Relaxed structures from a DFT study of an O vacancy near the interface of amorphous Al2O3 on amorphous InGaZnO4

They can include metastable forms and reference structures, such as a clean host or a free molecule. Learned potentials proposed many of the starting structures, and made any amorphous part.

A reaction's end (Al52Ga20H2In20O157Zn20, charge +2), relaxed in r2SCAN:
271
Lattice="11 0 0 0 11 0 0 0 25.6374" pbc="T T T"
O 7.6 9.51 0.229
O 0.245 9.934 0.22
Ga 8.361 3.764 0.313
In 2.571 3.987 0.489
O 5.634 7.208 0.457
Zn 7.057 0.275 0.838
Zn 3.561 0.585 0.754
In 3.575 7.596 1.041
Ga 5.678 5.361 1.107
O 8.963 5.355 1.083
O 1.398 7.717 1.063
In 9.405 9.082 1.089
O 3.821 5.463 1.234
In 10.953 6.144 1.176
O 5.824 3.308 1.258
O 3.068 2.262 1.649
O 9.126 2.669 1.597
O 3.337 9.834 1.603
O 0.409 0.965 1.726
Zn 0.035 2.892 1.654
Zn 1.459 9.676 1.833
O 0.953 4.49 2.155
O 5.801 0.32 2.38
O 8.75 10.66 2.415
O 9.646 7.545 2.541
Ga 5.798 2.149 2.626
O 6.383 5.638 2.852
Zn 8.441 5.842 2.969
O 4.325 7.727 3.05
Ga 10.344 0.319 3.076
Ga 2.833 2.064 3.457
Zn 8.879 2.901 3.511
O 0.369 9.736 3.464
In 4.26 9.901 3.515
O 1.063 6.739 3.65
O 7.194 2.105 3.816
O 4.584 2.707 3.921
Zn 5.003 4.73 4.006
Ga 1.338 4.899 3.968
Ga 10.739 7.982 3.982
O 2.867 0.378 4.12
O 9.361 4.586 4.242
Zn 2.894 7.134 4.236
In 7.37 10.957 4.173
O 1.587 3.033 4.339
In 6.035 7.365 4.325
O 10.1 1.48 4.468
O 6.017 9.423 4.484
O 3.204 5.205 4.551
O 7.933 6.914 5.004
Zn 1.579 10.203 5.026
O 2.947 8.849 5.099
O 6.182 4.251 5.52
O 8.78 10.08 5.464
Ga 5.681 2.458 5.551
Zn 0.118 2.991 5.673
O 10.659 8.143 5.773
O 6.558 0.925 5.948
O 0.852 4.955 5.887
In 8.295 5.003 5.969
O 5.027 6.843 6.118
In 2.776 4.107 6.417
In 9.769 0.576 6.481
O 4.105 2.37 6.602
In 8.67 8.262 6.607
O 0.822 10.773 6.722
Zn 0.284 6.562 6.764
In 3.849 8.319 6.932
O 9.692 2.664 6.995
Zn 2.699 0.964 7.12
O 1.47 2.568 7.178
O 4.112 10.424 7.302
Zn 5.65 5.431 7.377
O 9.401 6.319 7.393
O 1.735 7.714 7.609
In 6.329 10.838 7.673
O 7.41 4.454 7.784
O 7.025 8.831 7.793
Ga 0.8 9.324 7.901
O 4.002 4.548 8.048
O 8.419 0.431 8.121
In 8.061 2.565 8.489
O 6.053 1.893 8.633
Ga 4.391 2.737 8.561
O 10.099 9.06 8.616
In 0.231 3.07 8.816
Zn 8.508 5.533 9.025
O 4.178 8.347 9.039
O 3.3 1.196 9.125
Ga 3.851 10.245 9.214
O 5.934 6.134 9.267
O 1.933 9.79 9.352
O 10.921 1.129 9.53
O 9.404 3.814 9.623
Zn 2.254 7.635 9.581
In 6.291 8.169 9.656
O 5.67 10.409 9.81
O 1.715 3.916 9.978
In 9.335 10.92 9.968
Zn 1.615 0.535 10.133
Ga 9.982 7.908 10.133
O 8.315 7.077 10.228
Ga 4.689 5.295 10.315
O 4.55 3.426 10.38
O 0.495 6.948 10.375
Zn 6.084 1.289 10.549
O 8.04 1.493 10.571
O 3.202 6.421 10.752
Ga 2.884 3.009 11.168
O 9.754 9.376 11.302
In 1.254 5.361 11.572
O 2.172 1.417 11.708
In 9.164 2.846 11.671
O 3.385 9.36 11.819
Zn 7.522 6.261 11.948
O 5.897 8.486 11.945
O 5.437 5.927 12.005
Ga 4.227 7.51 11.968
O 10.943 3.71 12.132
O 5.219 1.225 12.244
O 8.119 4.518 12.397
Zn 5.014 10.327 12.363
O 2.842 4.237 12.511
O 10.123 1.134 12.778
Ga 0.947 1.312 13.057
Ga 9.793 8.908 13.093
O 8.304 7.714 13.215
Ga 2.279 9.113 13.297
Zn 4.356 4.89 13.403
O 0.549 8.254 13.415
O 3.253 7.349 13.501
Ga 5.923 2.039 13.693
O 0.638 5.574 13.67
Ga 6.693 8.419 13.748
O 7.777 2.187 13.815
Al 10.993 3.982 13.874
O 1.501 10.759 13.879
O 5.864 3.844 14.03
Al 7.758 4.051 14.057
O 6.262 10.174 14.051
O 1.006 2.62 14.333
O 9.483 9.902 14.589
Al 0.669 6.965 14.652
In 9.297 1.027 14.769
O 9.486 3.872 14.832
O 7.463 5.554 15.049
O 3.095 9.233 15.102
O 5.726 7.596 15.208
O 4.12 5.683 15.342
Al 3.648 7.504 15.308
O 5.314 1.426 15.379
O 10.226 7.214 15.619
Al 1.909 10.438 15.595
Al 6.196 10.909 15.648
Al 5.819 5.643 15.809
O 1.982 6.767 15.774
O 3.058 3.381 15.88
Al 8.671 6.447 16.025
Al 1.379 2.511 16.094
Al 2.497 5.05 16.126
Al 9.815 8.95 16.065
O 7.834 0.255 16.233
O 2.22 0.973 16.306
O 10.527 1.854 16.391
Al 4.587 2.722 16.413
O 0.71 4.244 16.439
O 8.181 8.19 16.358
O 0.471 9.644 16.361
Al 9.839 3.543 16.662
O 5.731 4.057 16.78
O 5.548 9.75 16.8
Al 6.497 8.183 16.901
O 8.076 2.768 17.206
O 8.918 5.104 17.197
O 3.966 7.678 17.297
O 6.597 6.357 17.366
Al 7.277 4.273 17.596
Al 7.929 1.122 17.762
Al 4.2 9.319 17.827
O 2.73 10.16 17.76
O 4.28 1.877 17.938
O 2.61 5.228 17.904
Al 2.619 1.02 18.131
O 1.519 2.487 18.132
Al 0.98 9.545 18.058
Al 2.76 6.897 18.354
O 10.276 3.446 18.534
Al 1.128 4.3 18.457
O 10.155 9.05 18.498
O 1.368 7.938 18.642
O 6.511 0.543 18.686
O 6.726 8.469 18.709
O 9.348 0.793 18.762
Al 10.898 1.771 18.761
O 0.842 0.106 18.922
O 0.102 5.713 18.882
Al 7.194 6.742 19.088
Al 9.444 4.987 19.193
Al 10.63 7.391 19.208
O 7.438 4.683 19.317
O 8.912 6.774 19.271
Al 5.125 1.519 19.454
O 4.566 9.348 19.642
Al 9.546 10.274 19.64
Al 6.438 9.957 19.762
O 3.257 0.883 19.931
O 3.514 6.803 19.976
O 1.885 4.238 20.29
O 6.009 6.375 20.375
O 0.448 1.846 20.542
O 5.952 2.803 20.466
O 8.043 10.212 20.498
Al 4.951 7.759 20.681
Al 1.044 0.133 20.762
Al 6.175 4.616 20.763
O 5.529 0.356 20.9
O 9.726 4.665 20.942
Al 3.817 10.51 20.873
Al 2.926 5.487 21
O 10.876 7.44 20.974
O 2.222 9.591 21.037
O 10.525 10.248 21.086
Al 1.329 3.02 21.434
O 6.237 8.842 21.409
Al 6.646 1.662 21.744
O 4.354 4.596 21.68
Al 1.331 8.13 21.718
Al 10.986 5.734 21.769
O 1.757 6.362 22.029
Al 7.624 9.646 22.118
O 8.245 2.387 22.228
O 7.14 4.815 22.324
O 4.046 7.815 22.326
Al 8.84 4.191 22.402
O 2.71 2.386 22.48
O 1.038 0.352 22.572
O 0.51 4.021 22.616
H 4.396 7.017 22.841
Al 4.157 3.307 22.893
Al 10.565 10.239 22.9
O 3.855 10.725 22.867
O 7.146 0.191 22.971
O 9.039 9.087 23.008
O 5.501 2.11 23.093
O 9.735 5.923 23.084
Al 2.453 0.849 23.348
O 0.652 8.787 23.271
H 5.067 6.154 23.625
Al 3.89 9.026 23.617
Al 6.6 5.726 23.745
Al 5.519 0.219 23.764
Al 8.659 1.698 23.843
Al 9.251 7.461 23.759
O 7.498 7.217 24.108
O 9.993 0.552 24.158
O 9.329 3.533 24.177
Al 0.115 3.944 24.307
O 5.47 9.418 24.261
O 4.122 3.528 24.644
O 2.797 8.404 24.759
O 2.172 0.535 25
Al 0.975 8.429 25.027
O 6.705 4.593 25.117
O 7.495 1.992 25.185
Al 5.722 2.73 25.166
O 0.995 5.175 25.185
O 10.213 7.666 25.241
Al 6.552 8.331 25.154
O 5.204 0.936 25.347
O 0.613 2.587 25.315
Al 0.44 0.764 25.509

A reaction's end (Al52Ga20H2In20O157Zn20, charge +2), relaxed in r2SCAN:
271
Lattice="11 0 0 0 11 0 0 0 25.6374" pbc="T T T"
O 0.246 9.909 0.238
Ga 8.388 3.669 0.322
O 5.585 7.114 0.305
O 7.568 9.456 0.255
In 2.556 3.959 0.491
Zn 3.541 0.557 0.734
Zn 7.027 0.233 0.836
O 8.957 5.302 1.044
In 3.564 7.571 1.04
Ga 5.661 5.311 1.102
In 10.948 6.118 1.142
O 1.395 7.688 1.056
In 9.405 9.059 1.085
O 5.833 3.285 1.243
O 3.81 5.432 1.246
O 3.074 2.238 1.646
O 9.143 2.617 1.633
O 3.33 9.819 1.611
O 0.415 0.93 1.743
Zn 0.052 2.856 1.694
Zn 1.454 9.658 1.843
O 0.949 4.48 2.147
O 5.787 0.302 2.378
O 8.745 10.623 2.419
O 9.647 7.501 2.521
Ga 5.79 2.13 2.622
O 6.387 5.631 2.825
Zn 8.441 5.801 2.935
O 4.352 7.711 3.027
Ga 10.335 0.291 3.084
Ga 2.83 2.045 3.456
Zn 8.88 2.876 3.542
O 0.36 9.705 3.468
In 4.26 9.892 3.514
O 1.08 6.727 3.647
O 7.186 2.084 3.809
O 4.581 2.697 3.914
Zn 5.011 4.721 4.004
Ga 1.343 4.888 3.96
Ga 10.736 7.947 3.971
O 2.863 0.364 4.13
O 9.353 4.579 4.232
Zn 2.914 7.116 4.224
In 7.372 10.942 4.182
O 1.57 3.017 4.316
In 6.046 7.357 4.331
O 10.096 1.455 4.476
O 3.21 5.186 4.542
O 6.014 9.414 4.486
O 7.935 6.91 5.013
Zn 1.575 10.172 5.025
O 2.959 8.831 5.085
Ga 5.682 2.449 5.548
O 6.194 4.24 5.507
O 8.781 10.073 5.478
Zn 0.129 2.976 5.678
O 10.656 8.12 5.759
O 0.858 4.945 5.88
O 6.559 0.917 5.95
In 8.303 5 5.97
O 5.023 6.828 6.114
In 2.781 4.105 6.418
In 9.775 0.566 6.496
O 4.107 2.365 6.597
In 8.68 8.254 6.616
O 0.828 10.76 6.719
Zn 0.293 6.554 6.762
In 3.853 8.313 6.93
O 9.694 2.661 6.992
Zn 2.704 0.956 7.116
O 1.475 2.564 7.179
O 4.112 10.416 7.299
Zn 5.654 5.43 7.387
O 9.412 6.307 7.396
O 1.74 7.713 7.605
In 6.334 10.83 7.674
O 7.412 4.455 7.782
O 7.026 8.82 7.791
Ga 0.807 9.322 7.911
O 4.005 4.543 8.043
O 8.421 0.428 8.13
In 8.064 2.566 8.492
O 6.056 1.893 8.631
Ga 4.393 2.735 8.563
O 10.101 9.053 8.61
In 0.234 3.066 8.822
Zn 8.515 5.53 9.03
O 4.182 8.341 9.036
O 3.306 1.191 9.122
Ga 3.855 10.238 9.214
O 5.936 6.13 9.274
O 1.939 9.784 9.358
O 10.933 1.113 9.504
O 9.407 3.81 9.627
Zn 2.26 7.627 9.582
In 6.296 8.166 9.659
O 5.678 10.405 9.801
O 1.716 3.914 9.983
In 9.339 10.929 9.982
Zn 1.624 0.534 10.135
Ga 9.986 7.91 10.136
O 8.319 7.079 10.228
Ga 4.698 5.296 10.335
O 4.551 3.428 10.381
O 0.497 6.944 10.369
Zn 6.088 1.282 10.545
O 8.042 1.5 10.574
O 3.208 6.423 10.758
Ga 2.888 3.013 11.177
O 9.761 9.38 11.302
In 1.25 5.359 11.576
O 2.169 1.422 11.709
In 9.154 2.85 11.694
O 3.391 9.369 11.815
O 5.441 5.934 12.015
Zn 7.528 6.279 11.959
Ga 4.232 7.517 11.972
O 5.904 8.492 11.95
O 10.939 3.711 12.146
O 5.223 1.227 12.236
O 8.127 4.539 12.408
Zn 5.013 10.332 12.377
O 2.847 4.243 12.516
O 10.121 1.123 12.778
Ga 0.944 1.309 13.06
Ga 9.801 8.928 13.099
O 8.311 7.734 13.22
Ga 2.288 9.127 13.299
Zn 4.357 4.896 13.421
O 0.555 8.268 13.408
O 3.258 7.366 13.503
Ga 5.934 2.043 13.682
O 0.636 5.584 13.665
O 7.79 2.199 13.798
Ga 6.7 8.434 13.758
Al 10.993 3.993 13.891
O 1.513 10.766 13.887
O 5.87 3.845 14.021
Al 7.752 4.068 14.066
O 6.259 10.187 14.055
O 0.982 2.611 14.34
Al 0.675 6.978 14.643
O 9.489 9.921 14.598
In 9.301 1.046 14.783
O 9.478 3.878 14.843
O 7.467 5.574 15.061
O 3.115 9.251 15.101
O 5.745 7.615 15.226
O 4.131 5.708 15.338
Al 3.651 7.522 15.314
O 5.316 1.446 15.366
O 10.232 7.232 15.605
Al 1.931 10.452 15.608
Al 6.186 10.927 15.652
O 3.066 3.407 15.841
Al 5.824 5.695 15.83
O 1.988 6.784 15.764
Al 8.68 6.475 16.027
Al 1.396 2.536 16.092
Al 2.495 5.067 16.112
Al 9.838 8.965 16.068
O 7.82 0.295 16.233
O 2.233 1 16.293
O 10.528 1.871 16.437
Al 4.598 2.761 16.391
O 0.709 4.268 16.399
O 8.201 8.216 16.371
O 0.484 9.661 16.363
Al 9.843 3.576 16.668
O 5.736 4.1 16.775
O 5.556 9.764 16.81
Al 6.522 8.211 16.927
O 8.068 2.809 17.226
O 8.93 5.146 17.212
O 3.975 7.68 17.302
O 6.619 6.386 17.394
Al 7.276 4.325 17.603
O 2.744 10.186 17.736
Al 7.902 1.156 17.768
Al 4.201 9.324 17.83
O 4.295 1.925 17.911
O 2.617 5.226 17.888
Al 2.635 1.052 18.12
O 1.536 2.526 18.104
Al 0.997 9.575 18.065
Al 2.764 6.891 18.353
O 10.291 3.483 18.521
Al 1.14 4.314 18.465
O 10.179 9.073 18.522
O 1.398 7.96 18.604
O 6.491 0.56 18.7
Al 10.887 1.781 18.681
O 6.753 8.502 18.725
O 9.321 0.806 18.756
O 0.851 0.164 18.869
O 0.129 5.749 18.862
Al 7.207 6.787 19.141
Al 9.473 5.04 19.173
Al 10.691 7.429 19.249
O 7.444 4.729 19.329
O 8.941 6.819 19.337
Al 5.1 1.53 19.449
O 4.566 9.352 19.64
Al 9.493 10.285 19.631
Al 6.398 9.965 19.777
O 3.339 0.917 19.895
O 3.48 6.758 19.987
O 1.903 4.222 20.306
O 5.985 6.405 20.418
O 0.425 1.874 20.488
O 5.943 2.822 20.469
O 7.999 10.199 20.507
Al 0.968 0.161 20.728
Al 6.206 4.633 20.75
Al 4.857 7.776 20.767
O 5.543 0.35 20.937
O 9.773 4.705 20.908
O 2.119 9.732 20.911
Al 3.767 10.496 20.871
Al 2.937 5.452 21.043
O 0.076 7.468 20.991
O 10.45 10.314 21.078
Al 1.292 3.009 21.429
O 6.203 8.811 21.486
Al 6.646 1.661 21.719
O 4.402 4.631 21.766
Al 0.018 5.778 21.78
Al 1.636 8.102 21.752
O 1.789 6.241 22.134
O 3.661 8.133 22.104
Al 7.613 9.634 22.127
O 8.278 2.33 22.194
Al 8.964 4.077 22.342
O 7.231 4.769 22.289
O 2.689 2.412 22.489
O 0.995 0.41 22.551
O 0.374 3.928 22.612
Al 4.16 3.28 22.902
Al 10.598 10.218 22.867
O 3.827 10.777 22.887
O 7.179 0.191 23.021
O 9.059 9.084 22.988
O 5.527 2.113 23.1
O 9.734 5.937 23.075
H 5.035 5.94 23.225
Al 2.418 0.858 23.34
O 0.743 8.805 23.26
Al 3.859 9.014 23.569
Al 5.493 0.2 23.731
Al 9.306 7.487 23.732
Al 8.601 1.577 23.815
Al 6.946 5.624 23.758
H 5.11 6.273 23.916
O 7.529 7.22 24.086
O 9.981 0.502 24.175
O 9.298 3.506 24.182
O 5.462 9.382 24.202
Al 0.087 3.89 24.323
O 4.131 3.522 24.649
O 2.836 8.391 24.791
O 2.142 0.522 24.994
Al 1.007 8.43 25.021
O 6.707 4.553 25.096
Al 6.531 8.313 25.121
O 7.497 1.954 25.201
Al 5.721 2.687 25.152
O 0.99 5.131 25.165
O 10.23 7.663 25.227
O 5.197 0.9 25.332
O 0.587 2.555 25.346
Al 0.414 0.734 25.516

A reaction's end (Al52Ga20H2In20O157Zn20, charge +2), relaxed in r2SCAN:
271
Lattice="11 0 0 0 11 0 0 0 25.6374" pbc="T T T"
O 7.609 9.507 0.231
O 0.276 9.933 0.227
Ga 8.362 3.769 0.318
In 2.583 3.981 0.486
O 5.661 7.19 0.476
Zn 3.568 0.579 0.739
Zn 7.05 0.272 0.821
In 3.599 7.583 1.038
Ga 5.692 5.348 1.114
O 8.972 5.362 1.077
O 1.426 7.72 1.075
In 9.429 9.093 1.081
O 3.837 5.447 1.244
In 10.974 6.152 1.183
O 5.858 3.302 1.256
O 3.095 2.258 1.645
O 9.127 2.675 1.604
O 3.356 9.838 1.605
O 0.42 0.973 1.738
Zn 0.035 2.898 1.664
Zn 1.48 9.663 1.842
O 0.961 4.491 2.163
O 5.825 0.318 2.389
O 8.77 10.655 2.422
O 9.661 7.551 2.536
Ga 5.814 2.147 2.629
O 6.396 5.629 2.861
Zn 8.454 5.843 2.964
Ga 10.36 0.318 3.084
O 4.338 7.723 3.051
Ga 2.848 2.061 3.451
Zn 8.887 2.9 3.518
O 0.386 9.736 3.471
In 4.276 9.9 3.513
O 1.068 6.737 3.658
O 7.201 2.109 3.831
O 4.597 2.708 3.919
Zn 5.009 4.729 4.009
Ga 1.347 4.896 3.973
Ga 10.747 7.985 3.985
O 2.887 0.379 4.127
O 9.369 4.588 4.243
Zn 2.9 7.135 4.229
In 7.383 10.952 4.17
O 1.605 3.029 4.34
In 6.047 7.362 4.326
O 10.111 1.48 4.476
O 6.029 9.419 4.488
O 3.212 5.206 4.558
O 7.946 6.917 5.006
Zn 1.597 10.205 5.027
O 2.96 8.846 5.099
Ga 5.7 2.453 5.546
O 6.189 4.251 5.527
O 8.792 10.076 5.465
Zn 0.134 2.977 5.671
O 10.669 8.138 5.777
O 0.86 4.943 5.891
O 6.571 0.918 5.951
In 8.302 5.005 5.968
O 5.043 6.838 6.122
In 2.788 4.099 6.416
In 9.78 0.568 6.486
O 4.122 2.366 6.602
In 8.681 8.26 6.61
O 0.833 10.767 6.722
Zn 0.291 6.552 6.76
In 3.859 8.31 6.931
O 9.712 2.654 7.005
Zn 2.717 0.956 7.116
O 1.486 2.558 7.176
O 4.122 10.416 7.305
Zn 5.659 5.42 7.376
O 9.409 6.314 7.396
O 1.745 7.702 7.607
In 6.336 10.832 7.673
O 7.423 4.444 7.784
O 7.034 8.826 7.795
Ga 0.81 9.312 7.892
O 8.428 0.423 8.124
O 4.009 4.542 8.054
In 8.071 2.558 8.49
O 6.063 1.884 8.636
Ga 4.402 2.728 8.56
O 10.107 9.049 8.606
In 0.237 3.058 8.809
Zn 8.518 5.524 9.026
O 4.185 8.336 9.04
O 3.31 1.187 9.127
Ga 3.858 10.233 9.215
O 5.941 6.125 9.268
O 1.94 9.777 9.348
O 10.93 1.119 9.529
O 9.415 3.807 9.627
Zn 2.257 7.623 9.579
In 6.297 8.16 9.653
O 5.676 10.4 9.815
O 1.719 3.897 9.98
In 9.341 10.917 9.972
Zn 1.623 0.523 10.125
Ga 9.989 7.896 10.12
O 8.319 7.069 10.226
Ga 4.69 5.286 10.307
O 4.558 3.416 10.381
O 0.497 6.93 10.37
Zn 6.09 1.283 10.551
O 8.045 1.49 10.571
O 3.203 6.409 10.754
Ga 2.893 2.991 11.166
O 9.762 9.364 11.289
In 1.255 5.339 11.568
O 2.18 1.398 11.707
In 9.169 2.844 11.672
O 3.389 9.353 11.816
Zn 7.522 6.254 11.943
O 5.437 5.92 12.003
Ga 4.229 7.5 11.967
O 5.899 8.478 11.95
O 5.228 1.216 12.247
O 10.951 3.691 12.15
O 8.125 4.516 12.399
Zn 5.018 10.321 12.357
O 2.845 4.215 12.513
O 10.121 1.112 12.761
Ga 0.943 1.295 13.043
Ga 9.798 8.898 13.075
O 8.306 7.71 13.212
Ga 2.286 9.109 13.295
Zn 4.363 4.869 13.395
O 0.555 8.245 13.403
O 3.253 7.356 13.502
Ga 5.931 2.029 13.698
O 0.664 5.555 13.669
Ga 6.696 8.415 13.746
O 7.786 2.182 13.811
Al 0.005 3.97 13.895
O 1.498 10.745 13.877
O 5.872 3.834 14.03
Al 7.76 4.047 14.059
O 6.252 10.163 14.065
O 0.973 2.571 14.349
Al 0.682 6.955 14.636
O 9.49 9.904 14.564
In 9.31 1.03 14.76
O 9.484 3.873 14.835
O 7.464 5.551 15.053
O 3.083 9.222 15.127
O 5.732 7.592 15.216
O 4.12 5.674 15.324
Al 3.641 7.49 15.307
O 5.32 1.426 15.387
O 10.232 7.212 15.584
Al 1.889 10.429 15.595
Al 6.192 10.908 15.657
O 3.056 3.361 15.845
Al 5.815 5.645 15.807
O 1.982 6.752 15.774
Al 8.685 6.448 16.01
Al 9.827 8.944 16.022
Al 1.381 2.494 16.105
Al 2.484 5.023 16.098
O 7.838 0.265 16.223
O 2.213 0.951 16.322
O 8.198 8.193 16.346
O 10.505 1.847 16.437
Al 4.587 2.731 16.414
O 0.698 4.233 16.394
O 0.454 9.65 16.381
Al 9.841 3.567 16.663
O 5.727 4.071 16.784
O 5.551 9.745 16.824
Al 6.515 8.172 16.891
O 8.076 2.816 17.189
O 8.931 5.139 17.21
O 3.964 7.643 17.294
O 6.612 6.357 17.377
Al 7.274 4.322 17.601
Al 7.942 1.173 17.723
Al 4.179 9.282 17.813
O 2.735 10.155 17.812
O 4.267 1.907 17.938
O 2.604 5.182 17.872
O 1.519 2.498 18.116
Al 0.971 9.561 18.09
Al 2.619 1.019 18.153
Al 2.716 6.853 18.306
O 10.274 3.462 18.529
Al 1.131 4.287 18.478
O 6.497 0.611 18.62
O 1.367 7.926 18.575
O 10.177 9.061 18.577
Al 10.873 1.771 18.717
O 6.773 8.49 18.684
O 9.292 0.795 18.793
O 0.823 0.156 18.889
O 0.12 5.721 18.878
Al 7.208 6.763 19.113
Al 9.465 5.011 19.208
O 7.434 4.71 19.333
O 8.933 6.793 19.343
Al 10.676 7.403 19.258
Al 5.083 1.523 19.473
Al 6.422 10.059 19.551
O 4.642 9.291 19.651
Al 9.473 10.263 19.658
O 3.357 0.864 19.927
O 3.434 6.728 19.946
O 1.883 4.211 20.294
O 5.954 6.4 20.351
O 0.421 1.875 20.513
O 5.965 2.776 20.475
O 7.933 10.047 20.466
Al 0.94 0.158 20.75
Al 4.781 7.701 20.672
Al 6.17 4.619 20.771
O 5.598 0.251 20.88
O 9.769 4.689 20.949
O 2.068 9.712 20.868
Al 3.758 10.414 20.897
Al 2.931 5.425 21.029
O 0.055 7.457 20.998
O 10.382 10.37 21.131
Al 1.307 3.006 21.445
Al 6.665 1.64 21.746
O 4.391 4.564 21.67
Al 1.596 8.117 21.741
Al 0.047 5.759 21.8
O 6.346 8.53 21.789
O 3.711 8.263 22.007
O 1.828 6.286 22.111
O 8.262 2.382 22.236
Al 7.702 9.666 22.156
O 7.171 4.831 22.311
Al 8.874 4.201 22.396
O 2.708 2.397 22.476
H 6.302 7.844 22.471
O 1.023 0.392 22.56
O 0.495 3.997 22.632
Al 4.171 3.283 22.889
Al 10.614 10.233 22.919
O 3.849 10.763 22.889
O 7.155 0.172 22.973
O 9.099 9.079 23.039
O 5.509 2.082 23.082
O 9.77 5.929 23.09
Al 2.451 0.854 23.339
O 0.769 8.819 23.262
H 5.195 6.42 23.42
Al 3.897 8.974 23.573
Al 6.603 5.736 23.737
Al 5.503 0.202 23.756
Al 9.289 7.45 23.784
Al 8.699 1.722 23.858
O 7.543 7.211 24.14
O 10.011 0.555 24.188
O 9.338 3.545 24.189
O 5.469 9.386 24.248
Al 0.125 3.951 24.324
O 4.144 3.519 24.637
O 2.851 8.357 24.771
O 2.173 0.549 24.997
Al 1.028 8.43 25.023
O 6.692 4.596 25.102
O 7.51 2 25.18
Al 5.74 2.723 25.162
O 1.012 5.18 25.195
O 10.264 7.671 25.243
Al 6.561 8.32 25.17
O 0.622 2.597 25.336
O 5.231 0.922 25.351
Al 0.451 0.769 25.522
